Relaxed structures: amorphous SiO2/HfO2 with an oxide layer of 75% Y and 25% V

Each slab has the added oxide between SiO2 below and HfO2 above. Learned potentials melted, quenched and relaxed it. DFT then relaxed only its middle, for up to 12 steps.

A slab (Hf24O110Si24V2Y6), relaxed in r2SCAN:
166
Lattice="10.5 0 0 0 10.5 0 0 0 29" pbc="T T F"
O 3.696 0.195 5.089
O 1.957 2.213 5.127
O 0.95 10.071 5.176
O 6.264 9.827 5.29
Si 2.177 0.62 5.55
O 7.103 7.134 5.463
O 8.821 9.131 5.472
O 6.562 4.452 5.557
O 1.336 4.87 5.643
O 9.173 5.46 5.553
O 0.394 7.495 5.804
Si 5.102 0.3 5.946
O 3.919 3.954 5.902
Si 7.304 8.705 5.918
Si 2.313 3.588 5.993
Si 7.601 5.665 6
Si 10.387 9.056 5.96
O 5.554 1.892 6.066
Si 0.138 5.901 6.154
Si 5.445 3.518 6.36
O 2.238 0.575 7.158
O 4.855 10.169 7.43
O 2.057 3.175 7.541
O 6.982 8.707 7.531
O 10.259 9.547 7.503
O 7.612 5.646 7.622
O 0.058 5.784 7.768
O 5.776 3.847 7.95
Si 1.889 1.726 8.225
O 4.657 7.613 8.335
Si 5.565 8.991 8.296
O 0.335 1.472 8.622
Si 6.919 4.729 8.754
Si 10.296 10.442 8.831
O 1.979 7.096 9.008
O 8.738 0.605 9.213
O 7.812 3.299 9.199
Si 0.816 5.937 9.18
O 2.865 1.521 9.435
Si 3.545 7.219 9.478
O 5.758 9.629 9.737
O 1.576 4.648 9.86
Si 8.025 1.878 9.978
O 7.33 5.638 10.099
O 3.958 5.776 10.056
O 10.056 6.221 10.138
O 0.098 9.413 10.059
O 6.615 1.351 10.618
O 3.67 8.277 10.698
Si 5.557 0.198 10.947
O 3.799 3.437 10.924
Si 2.938 4.789 10.854
Si 3.089 1.978 10.975
Si 8.643 6.17 10.973
O 4.184 0.885 11.404
O 8.814 2.206 11.424
O 8.599 7.8 11.353
Si 9.806 8.953 11.419
O 1.736 2.121 11.777
O 8.922 10.179 11.935
Si 4.666 8.225 11.979
O 2.263 5.251 12.238
O 5.801 7.152 12.16
O 5.634 9.625 12.19
O 9.02 5.318 12.325
Y 0.265 3.57 12.356
O 0.382 8.611 12.579
Si 8.775 1.101 12.702
O 3.666 8.247 13.263
O 10.019 1.71 13.519
Y 6.981 8.389 13.624
O 7.549 0.69 13.664
O 4.56 5.173 14.136
O 0.512 4.543 14.232
Si 0.094 8.495 14.21
O 6.804 3.492 14.31
O 7.277 6.212 14.325
Y 2.477 5.865 14.366
O 9 8.183 14.39
Hf 9.387 5.815 14.459
O 3.54 0.03 14.653
O 0.58 7.019 14.667
V 6.118 4.95 14.753
Si 3.868 8.898 14.757
O 0.629 9.693 15.111
O 5.407 8.852 15.322
O 2.814 8.001 15.524
Y 0.096 1.294 15.643
Y 6.928 1.546 15.55
O 2.119 2.155 15.655
O 4.84 2.315 15.756
V 3.531 1.298 15.89
O 8.797 2.304 16.04
O 8.896 5.03 16.114
O 5.877 4.951 16.46
O 3.67 0.112 17.217
Y 1.678 8.978 17.32
O 7.124 10.371 17.388
Hf 8.847 3.677 17.544
O 3.064 5.21 17.461
O 10.192 10.417 17.457
O 6.837 2.525 17.64
O 10.35 7.777 17.648
O 0.265 2.478 17.656
O 7.035 7.81 17.724
O 3.65 8.004 17.818
Hf 5.359 9.011 17.826
O 3.492 2.631 17.901
Hf 5.243 3.785 17.964
Hf 8.734 9.039 18.042
Hf 1.735 3.891 18.273
O 10.396 4.866 18.257
O 7.554 4.786 18.629
O 1.797 0.02 19.056
Hf 3.453 6.488 19.137
Hf 0.013 1.098 19.175
Hf 3.501 1.104 19.24
Hf 7.033 1.174 19.181
O 5.265 10.456 19.244
O 5.115 5.289 19.269
Hf 0.145 6.548 19.259
Hf 6.892 6.465 19.265
O 8.792 2.409 19.531
O 8.713 10.336 19.541
O 1.736 7.77 19.597
O 5.334 2.479 19.709
O 1.851 5.261 19.719
O 8.765 7.535 19.663
O 5.289 7.798 19.666
O 1.748 2.459 19.762
O 0.017 1.314 21.344
O 3.513 1.314 21.343
O 7.018 1.314 21.343
O 0.018 6.563 21.342
O 3.521 6.565 21.343
O 7.023 6.564 21.34
O 0.021 3.842 21.541
O 3.522 3.841 21.543
O 7.024 3.843 21.54
O 0.021 9.092 21.537
O 3.521 9.093 21.537
O 7.019 9.092 21.535
Hf 1.77 2.73 21.829
Hf 5.273 2.732 21.828
Hf 8.771 2.729 21.829
Hf 1.771 7.981 21.825
Hf 5.27 7.98 21.823
Hf 8.77 7.98 21.822
Hf 0.019 0.066 22.927
Hf 3.519 0.067 22.928
Hf 7.019 0.065 22.927
Hf 0.021 5.316 22.929
Hf 3.522 5.316 22.93
Hf 7.024 5.319 22.927
O 1.768 1.361 23.302
O 5.267 1.363 23.299
O 8.769 1.363 23.304
O 1.772 6.611 23.298
O 5.273 6.612 23.297
O 8.771 6.615 23.3
O 1.77 9.421 23.35
O 8.768 9.421 23.347
O 1.77 4.17 23.357
O 5.274 4.172 23.354
O 8.772 4.173 23.354
O 5.271 9.42 23.351

A slab (Hf24O110Si24V2Y6), relaxed in r2SCAN:
166
Lattice="10.5 0 0 0 10.5 0 0 0 30" pbc="T T F"
O 8.274 3.358 5.479
O 6.327 1.685 5.56
O 5.627 4.313 5.795
O 10.084 5.055 5.888
O 4.597 10.316 5.92
O 1.891 0.118 6.019
Si 6.782 3.162 6.051
O 0.167 2.249 6.194
Si 9.652 3.538 6.335
O 1.067 7.062 6.341
O 9.786 10.264 6.32
O 9.02 7.674 6.361
O 7.184 9.766 6.423
Si 5.993 0.391 6.488
O 3.303 5.57 6.636
O 3.271 8.268 6.56
Si 3.222 9.884 6.641
Si 0.534 0.724 6.723
Si 10.114 6.482 6.699
Si 8.67 9.215 6.851
Si 4.653 4.762 7.06
Si 2.508 6.942 7.053
O 6.888 3.154 7.679
O 4.352 3.371 7.897
O 9.363 3.619 7.918
O 5.704 0.952 8.012
O 5.41 5.811 8.026
O 3.261 10.345 8.193
O 9.987 6.098 8.291
O 0.81 0.624 8.352
Si 5.638 2.513 8.485
O 8.748 9.251 8.473
O 2.224 7.022 8.645
Si 9.175 4.836 8.957
O 6.569 7.898 8.97
Si 2.168 0.381 9.242
O 7.698 5.417 9.221
Si 6.348 6.304 9.226
O 2.776 4.718 9.608
Si 7.621 9.005 9.617
O 2.733 1.839 9.915
Si 2.336 6.247 10.032
O 5.937 2.397 10.051
O 7.038 10.4 10.192
O 9.786 4.327 10.325
Si 2.749 3.378 10.523
O 2.03 9.805 10.451
O 5.636 5.766 10.628
O 3.4 7.242 10.745
O 8.345 8.203 10.819
Si 6.719 1.297 11.035
O 1.091 6.045 11.065
O 1.454 3.458 11.477
O 4.057 3.595 11.528
Si 0.31 4.648 11.531
O 7.98 1.999 11.697
Si 5.142 4.874 11.921
O 0.006 9.257 11.973
Si 1.569 9.564 11.992
O 5.608 0.895 12.179
Si 9.033 8.569 12.215
Si 3.896 7.446 12.26
O 4.968 8.524 12.623
O 6.28 4.225 12.8
O 4.189 5.937 12.794
O 2.019 0.287 12.876
O 10.013 4.597 12.883
O 2.324 8.132 12.851
Y 3.711 1.61 12.997
O 9.209 7.256 13.101
O 8.212 9.667 13.074
Y 8.231 3.395 13.31
Y 6.095 9.942 13.838
O 10.349 2.042 13.891
O 2.538 3.02 14.229
Si 1.852 7.932 14.526
Y 9.621 0.039 14.608
O 7.589 1.345 14.642
O 4.254 0.407 14.696
O 0.524 8.825 14.7
V 1.134 2.449 14.915
O 1.264 6.459 14.908
Hf 9.614 7.024 15
O 8.558 5.371 15.175
O 3.068 8.387 15.428
O 8.598 8.692 15.755
O 5.997 8.76 15.786
O 1.482 0.982 15.901
O 0.619 3.585 16.065
Si 7.789 1.642 16.24
Hf 3.081 10.276 16.275
O 9.355 1.23 16.484
O 7.54 3.199 16.584
V 7.177 8.543 16.916
Y 1.437 5.391 16.964
O 6.947 0.546 17.075
Hf 8.286 4.967 17.132
O 10.079 6.561 17.096
O 7.24 6.902 17.144
O 4.053 1.06 17.407
Y 0.186 2.075 18.048
O 2.303 9.354 18.051
O 9.791 4.134 18.227
O 2.272 3.822 18.392
O 5.945 8.994 18.426
O 8.951 8.957 18.503
Hf 5.869 0.597 18.776
O 5.493 2.695 18.852
O 7.384 5.008 18.944
Hf 10.397 7.629 18.919
Hf 3.454 2.215 18.967
O 1.651 6.36 18.984
O 1.77 1.22 19.343
O 9.573 1.278 19.58
O 4.997 6.042 19.743
O 4.141 0.549 19.958
O 9.527 6.377 20.035
Hf 2.405 9.871 19.962
Hf 5.831 4.251 20.066
Hf 5.63 7.873 20.076
O 7.112 0.519 20.182
Hf 9.095 4.478 20.155
Hf 2.128 4.846 20.201
Hf 8.838 10.12 20.192
O 0.487 8.929 20.436
O 3.773 3.603 20.593
O 0.513 3.789 20.614
O 3.84 8.511 20.661
O 7.496 3.415 20.794
O 7.418 8.377 20.75
O 2.167 4.68 22.323
O 5.669 4.685 22.325
O 9.16 4.685 22.326
O 2.167 9.929 22.319
O 5.668 9.933 22.32
O 9.159 9.934 22.32
O 2.171 2.154 22.514
O 5.672 2.156 22.52
O 9.17 2.158 22.518
O 2.17 7.403 22.516
O 5.67 7.406 22.52
O 9.169 7.406 22.518
Hf 0.42 3.269 22.806
Hf 3.92 3.27 22.806
Hf 7.42 3.274 22.809
Hf 0.42 8.518 22.802
Hf 3.922 8.519 22.803
Hf 7.419 8.523 22.806
Hf 2.17 0.682 23.902
Hf 5.671 0.683 23.905
Hf 9.169 0.684 23.904
Hf 2.17 5.933 23.906
Hf 5.671 5.934 23.91
Hf 9.168 5.935 23.909
O 0.421 1.829 24.331
O 3.919 1.829 24.332
O 7.421 1.831 24.332
O 0.419 4.639 24.277
O 3.92 4.638 24.279
O 7.418 4.641 24.287
O 0.421 7.081 24.332
O 3.919 7.081 24.333
O 7.421 7.082 24.334
O 0.417 9.888 24.271
O 3.919 9.888 24.274
O 7.418 9.89 24.282

A slab (Hf24O110Si24V2Y6), relaxed in r2SCAN:
166
Lattice="10.5 0 0 0 10.5 0 0 0 30" pbc="T T F"
O 10.432 10.447 5.311
O 2.629 0.649 5.412
O 0.204 5.222 5.41
O 7.85 9.579 5.435
O 2.8 4.302 5.529
O 0.784 2.546 5.59
O 5.471 4.987 5.641
O 8.093 5.905 5.6
O 6.049 7.687 5.794
O 9.876 7.841 5.763
O 5.212 10.276 5.808
Si 1.084 0.961 5.893
Si 1.238 4.073 5.991
Si 9.383 9.387 6.005
O 4.524 2.376 6.125
Si 6.55 6.152 6.107
Si 9.622 6.257 6.11
Si 4.257 4.004 6.224
Si 6.425 9.243 6.192
Si 4.026 0.804 6.281
O 1.032 0.646 7.481
O 1.184 4.244 7.603
O 9.28 9.691 7.61
O 6.723 6.075 7.702
O 9.85 6.064 7.729
O 3.598 0.367 7.814
O 4.113 4.438 7.782
O 6.734 9.429 7.795
Si 2.177 0.593 8.603
O 7.815 1.216 8.649
Si 0.467 5.274 8.622
Si 8.024 10.09 8.558
O 5.628 2.714 8.928
Si 4.061 3.282 8.988
O 2.792 2.191 9.085
Si 6.694 6.643 9.219
O 8.211 7.212 9.333
O 1.741 6.005 9.361
Si 7.045 2.311 9.55
O 7.962 3.644 9.576
O 5.518 7.712 9.57
O 10.385 4.342 9.802
O 1.51 0.017 9.951
O 8.363 9.612 10.054
O 3.555 9.185 10.189
O 3.693 4.203 10.287
O 6.523 5.686 10.543
Si 8.833 8.124 10.519
Si 2.698 5.459 10.596
Si 9.091 4.001 10.671
Si 4.524 8.043 10.824
O 10.322 7.886 10.971
O 6.898 1.792 11.071
O 3.534 6.746 11.129
Si 2.499 9.957 11.152
O 9.336 2.7 11.63
O 8.789 5.236 11.663
O 1.756 4.972 11.828
O 7.863 7.68 11.808
O 3.143 0.766 11.886
Si 7.395 6.065 11.883
Si 8.056 1.796 12.232
Y 1.919 2.627 12.24
O 5.088 8.642 12.217
O 2.098 9.029 12.399
O 8.543 0.355 12.588
Y 1.087 7.115 12.595
O 6.715 5.859 13.262
O 7.354 2.637 13.468
O 3.537 2.915 13.453
Y 4.308 10.181 13.543
O 0.701 1.325 13.641
Y 8.276 9.057 13.681
O 9.931 7.627 14.068
O 6.126 0.536 14.508
O 1.511 6.384 14.741
Si 6.58 2.071 14.774
Si 3.869 3.647 14.836
O 4.333 5.199 14.823
V 10.4 1.125 15.116
O 9.013 0.064 15.263
Y 6.387 6.337 15.294
Si 0.025 6.752 15.339
O 7.021 8.581 15.294
O 5.252 2.869 15.389
O 3.422 9.889 15.525
O 10.077 2.671 15.649
O 9.544 5.498 15.65
O 2.612 3.509 15.853
O 7.508 2.139 16.096
O 0.974 0.374 16.28
Y 3.076 5.977 16.44
O 7.085 4.665 16.5
O 0.244 7.572 16.715
Hf 7.263 10.306 16.653
Hf 8.943 3.967 16.835
O 5.016 6.939 16.837
V 2.503 10.307 16.891
O 5.774 0.964 17.508
Hf 5.987 3.167 17.58
O 3.062 1.214 17.746
O 1.449 5.162 17.713
O 4.054 4.27 17.769
Hf 2.048 3.262 17.924
O 7.167 8.708 17.939
O 2.28 8.982 17.913
O 8.495 0.351 18.165
O 0.14 2.649 18.346
O 7.872 3.108 18.436
O 9.31 5.217 18.515
Hf 0.234 6.701 18.512
Hf 5.756 7.349 18.635
O 4.749 9.085 18.802
O 6.2 5.034 19.072
Hf 4.751 0.702 19.308
O 9.385 7.793 19.329
O 5.123 2.697 19.392
O 3.996 6.623 19.435
Hf 9.266 1.809 19.524
Hf 8.274 9.309 19.622
O 2.45 3.585 19.889
Hf 4.222 4.599 19.855
Hf 3.114 8.548 19.9
Hf 7.989 4.848 20.018
O 1.471 7.227 20
O 3.067 0.031 20.157
O 6.532 0.062 20.168
O 9.711 0.022 20.307
O 7.013 7.118 20.345
O 8.429 3.126 20.807
O 4.747 8.671 21.527
O 10.116 5.348 21.641
O 4.927 5.292 21.698
O 10.34 1.82 21.832
O 2.182 8.787 21.835
O 4.993 1.821 21.892
O 2.259 5.325 21.894
O 10.275 8.67 21.914
O 2.199 1.669 21.98
Hf 1.359 3.533 22.122
Hf 1.152 6.987 22.14
Hf 6.185 10.482 22.128
O 7.454 5.026 22.184
Hf 1.07 10.483 22.204
Hf 6.395 6.852 22.311
O 7.43 8.877 22.355
O 7.504 1.393 22.78
Hf 3.669 8.76 23.249
Hf 6.306 3.331 23.27
Hf 9.033 5.211 23.368
Hf 3.788 5.461 23.403
Hf 9.091 8.553 23.406
Hf 3.721 1.574 23.502
Hf 9.266 1.874 23.501
O 0.029 3.537 23.647
O 2.945 3.538 23.572
O 10.339 6.963 23.71
O 2.525 7.078 23.738
O 5.017 7.29 23.685
O 4.964 10.297 23.698
O 7.899 6.903 23.829
O 2.414 10.42 23.811
O 9.937 10.448 23.854
O 8.116 3.483 24.21
O 5.477 4.816 24.189
O 5.246 2.264 24.509

A slab (Hf24O110Si24V2Y6), relaxed in r2SCAN:
166
Lattice="10.5 0 0 0 10.5 0 0 0 29" pbc="T T F"
O 8.019 7.15 5.124
O 6.321 9.27 5.229
O 5.318 6.712 5.375
O 4.869 4.063 5.516
O 8.17 0.663 5.579
Si 6.573 7.713 5.702
O 5.598 1.404 5.751
O 0.346 6.641 5.771
O 3.066 2.214 5.929
Si 6.651 0.181 6.016
O 2.818 5.676 6.022
Si 4.449 5.534 6.116
O 0.367 1.914 6.167
Si 4.62 2.615 6.249
Si 9.285 6.987 6.162
O 8.524 3.012 6.348
Si 9.27 1.555 6.444
O 1.88 10.378 6.494
Si 1.857 1.486 6.726
Si 1.638 6.504 6.773
O 9.398 8.479 6.814
O 8.886 5.684 7.045
O 2.342 7.92 7.093
O 6.735 7.722 7.321
Si 8.494 4.187 7.461
O 6.513 10.289 7.614
O 4.791 5.529 7.711
Si 1.972 9.331 7.727
O 9.37 0.597 7.767
O 4.869 2.918 7.85
Si 9.541 9.507 8.07
O 7.057 4.287 8.161
O 1.124 5.967 8.239
O 2.27 1.735 8.314
Si 6.81 8.898 8.431
O 9.59 3.572 8.489
Si 5.484 4.293 8.506
O 0.569 9.319 8.564
O 3.149 9.835 8.719
O 8.328 9.031 9.076
Si 2.975 0.819 9.435
O 5.739 8.501 9.54
O 4.457 1.312 9.859
Si 1.177 5.803 9.862
O 5.105 4.701 10.011
Si 10.024 3.319 10.084
O 0.859 4.259 10.229
O 2.731 6.082 10.466
O 10.339 1.781 10.582
O 0.334 6.957 10.556
O 2.182 0.831 10.812
O 8.857 3.905 11.008
Si 4.18 5.56 11.02
O 6.679 0.726 11.103
Si 5.52 8.461 11.128
Si 5.076 0.841 11.258
O 0.558 9.536 11.401
Si 0.674 0.673 11.515
O 4.724 7.074 11.475
O 4.576 9.753 11.531
O 6.957 8.707 11.824
Y 2.078 8.091 11.883
Y 9.327 7.979 12.044
O 6.571 3.748 12.099
O 4.005 4.524 12.25
Si 7.374 10.319 12.285
Si 8.092 4.363 12.381
O 8.934 10.314 12.361
O 4.711 1.912 12.46
O 8.181 6.008 12.472
Si 5.169 3.52 12.803
O 0.93 1.099 13.079
O 0.683 7.068 13.136
O 2.67 9.496 13.495
O 6.6 0.098 13.654
O 8.552 3.793 13.825
O 5.838 5.683 13.928
O 8.601 8.17 14.055
O 0.932 4.411 14.328
V 1.676 0.048 14.366
O 5.136 3.319 14.46
V 0.75 6.044 14.6
Hf 7.728 6.466 14.633
Y 4.985 1.041 14.836
O 0.514 9.665 15.047
Si 5.529 4.8 15.254
Y 8.357 10.001 15.34
O 2.112 6.565 15.378
O 9.704 5.997 15.539
O 2.832 0.83 15.566
Y 9.784 3.426 15.624
O 6.701 7.538 15.88
O 9.587 1.268 15.966
O 6.975 4.912 16.082
O 6.409 0.493 16.186
O 4.525 5.206 16.437
O 8.681 9.616 17.404
O 8.923 4.16 17.477
O 1.051 4.792 17.519
Y 2.798 6.236 17.498
Hf 6.33 6.298 17.529
O 1.081 2.231 17.608
O 4.635 2.309 17.62
Hf 2.807 1.119 17.761
O 0.92 7.436 17.756
O 4.68 7.445 17.762
O 8.21 6.942 17.887
Hf 9.947 0.772 18.001
Hf 6.187 0.89 18.136
O 8.057 1.716 18.108
Hf 9.967 5.952 18.051
O 1.411 10.221 18.103
O 4.264 10.275 18.254
O 6.352 4.577 18.779
O 3.05 4.644 19.107
Hf 8.242 8.6 19.136
Hf 8.225 3.42 19.189
Hf 1.173 3.57 19.177
O 6.567 9.782 19.23
Hf 4.678 3.534 19.303
Hf 4.785 8.628 19.332
Hf 1.015 8.651 19.313
O 9.837 9.82 19.549
O 2.882 2.104 19.606
O 10.003 2.129 19.628
O 9.955 4.627 19.622
O 6.409 7.331 19.63
O 6.288 2.216 19.743
O 9.911 7.312 19.715
O 2.894 7.816 19.682
O 1.16 0.41 21.304
O 4.67 0.412 21.305
O 8.164 0.413 21.304
O 1.165 5.659 21.309
O 4.66 5.661 21.311
O 8.169 5.663 21.311
O 1.168 2.939 21.492
O 4.663 2.939 21.497
O 8.166 2.939 21.497
O 1.165 8.185 21.502
O 4.665 8.187 21.499
O 8.163 8.188 21.5
Hf 2.914 1.821 21.783
Hf 6.414 1.822 21.785
Hf 9.916 1.82 21.784
Hf 2.914 7.068 21.794
Hf 6.413 7.071 21.791
Hf 9.914 7.069 21.794
Hf 1.167 4.403 22.89
Hf 4.664 4.404 22.892
Hf 8.167 4.404 22.89
Hf 1.165 9.655 22.888
Hf 4.665 9.656 22.888
Hf 8.164 9.659 22.889
O 2.912 0.445 23.251
O 9.914 0.449 23.259
O 6.416 0.451 23.26
O 2.914 3.251 23.317
O 6.414 3.257 23.313
O 9.918 3.254 23.311
O 2.91 5.695 23.268
O 6.415 5.698 23.262
O 9.919 5.697 23.268
O 2.917 8.505 23.32
O 6.413 8.508 23.317
O 9.913 8.507 23.317

A slab (Hf24O110Si24V2Y6), relaxed in r2SCAN:
166
Lattice="10.5 0 0 0 10.5 0 0 0 30" pbc="T T F"
O 5.676 0.878 5.399
O 5.989 3.707 5.531
O 4.788 8.552 5.614
O 7.83 5.786 5.806
O 5.156 6.067 6.161
Si 5.198 10.013 6.218
Si 5.959 2.256 6.281
Si 6.423 5.077 6.307
O -0.001 6.681 6.253
O 2.629 6.923 6.293
Si 4.192 7.309 6.521
O 2.158 2.069 6.675
O 1.403 4.589 6.67
Si 8.938 6.659 6.661
O 8.448 8.192 6.654
O 8.978 0.225 6.889
O 7.445 2.252 6.904
O 3.774 10.405 6.887
Si 1.363 6.176 6.993
O 10.113 2.678 7.197
O 6.44 9.789 7.239
O 4.737 2.256 7.381
Si 1.163 3.161 7.357
Si 8.029 9.513 7.447
Si 3.377 1.341 7.471
Si 8.837 1.728 7.501
O 6.666 4.734 7.901
O 4.245 7.67 8.118
O 8.926 6.031 8.171
O 1.363 6.406 8.621
O 6.693 7.176 8.742
O 1.645 3.34 8.912
Si 7.486 5.762 8.855
O 2.813 1.052 8.968
O 8.643 1.626 9.109
O 8.263 9.516 9.057
Si 5.213 7.354 9.359
Si 8.255 0.331 9.998
Si 2.141 2.179 9.965
Si 0.702 6.601 10.049
O 5.147 8.831 10.053
O 10.228 7.795 10.236
O 7.703 5.153 10.313
O 4.806 6.152 10.329
O 6.77 0.45 10.622
O 0.866 1.496 10.706
O 3.115 2.746 11.097
O 9.308 0.024 11.236
O 1.092 5.651 11.203
Si 5.972 9.606 11.175
O 7.059 8.575 11.796
Si 0.054 0.887 11.937
Si 7.696 5.102 11.942
Si 4.754 6.09 11.988
Y 9.139 8.148 12.094
O 7.805 3.544 12.417
O 3.746 4.929 12.396
O 6.297 5.709 12.468
O 8.964 5.943 12.482
O 5.155 10.13 12.45
Si 3.069 3.464 12.602
O 4.398 7.493 12.609
O 0.915 10.342 12.815
O 9.848 1.969 12.88
O 1.582 3.678 13.138
O 0.575 7.792 13.216
Y 0.593 5.499 13.377
O 3.982 2.617 13.6
Si 8.618 2.731 13.575
Y 5.529 1.272 13.724
Y 5.933 8.402 13.865
Si 1.057 9.156 13.944
O 8.193 8.351 14.232
O 7.616 1.744 14.337
O 9.253 3.878 14.608
O 2.526 8.996 14.6
O 4.944 6.756 15.147
O 10.429 9.467 15.096
O 5.859 10.242 15.208
O 1.881 5.956 15.44
Si 9.219 8.413 15.477
O 9.815 6.939 15.785
Hf 3.134 7.525 15.761
O 7.302 5.234 15.904
Si 8.514 4.207 16.058
Y 7.28 0.625 16.652
O 8.03 2.821 16.761
O 8.45 9.015 16.799
Hf 5.87 6.239 16.867
Hf 0.625 6.082 17.035
O 9.61 4.645 17.19
O 1.696 7.821 17.217
O 4.619 7.927 17.225
O 4.8 4.996 17.9
O 5.971 1.713 18.084
O 0.266 2.617 18.462
O 1.814 4.933 18.485
O 7.062 6.902 18.468
O 8.574 0.991 18.56
O 3.089 2.544 18.73
Hf 8.743 3.045 18.715
O 6.636 9.528 18.715
O 10.125 7.086 18.75
Hf 8.466 8.62 18.849
O 10.296 9.659 18.812
O 3.117 9.919 18.827
Hf 5.107 3.221 18.924
Hf 4.774 8.638 19.114
V 1.615 3.281 19.243
Hf 1.46 8.544 19.173
O 7.034 4.059 19.335
O 3.118 7.397 19.263
O 9.662 4.698 19.989
Y 6.78 0.744 20.185
Hf 10.095 0.656 20.249
Hf 6.636 5.893 20.23
Hf 3.152 5.786 20.323
Hf 3.213 0.764 20.353
V 10.029 6.243 20.442
O 1.403 1.783 20.48
O 4.873 1.943 20.496
O 5.156 7.116 20.455
O 8.729 2.172 20.616
O 4.855 4.601 20.652
O 1.18 6.902 20.655
O 8.457 6.991 20.665
O 8.539 9.735 20.7
O 1.8 4.256 20.79
O 1.466 9.772 20.816
O 4.858 9.858 20.774
O 3.224 0.388 22.409
O 6.724 0.392 22.41
O 10.217 0.393 22.411
O 3.225 5.638 22.409
O 6.723 5.641 22.408
O 10.216 5.642 22.409
O 3.229 3.112 22.601
O 6.729 3.115 22.606
O 10.228 3.117 22.606
O 3.23 8.363 22.602
O 6.73 8.366 22.607
O 10.227 8.367 22.606
Hf 1.479 4.229 22.893
Hf 4.979 4.23 22.893
Hf 8.477 4.232 22.896
Hf 1.479 9.479 22.893
Hf 4.98 9.479 22.894
Hf 8.478 9.482 22.898
Hf 3.229 1.643 23.993
Hf 6.729 1.644 23.996
Hf 10.228 1.646 23.995
Hf 3.229 6.892 23.991
Hf 6.729 6.893 23.995
Hf 10.228 6.896 23.994
O 1.476 0.35 24.363
O 4.979 0.35 24.366
O 8.474 0.353 24.37
O 1.481 2.791 24.419
O 4.977 2.791 24.42
O 8.48 2.794 24.422
O 1.476 5.6 24.361
O 4.978 5.599 24.364
O 8.474 5.602 24.368
O 1.481 8.04 24.419
O 4.978 8.041 24.42
O 8.48 8.044 24.422
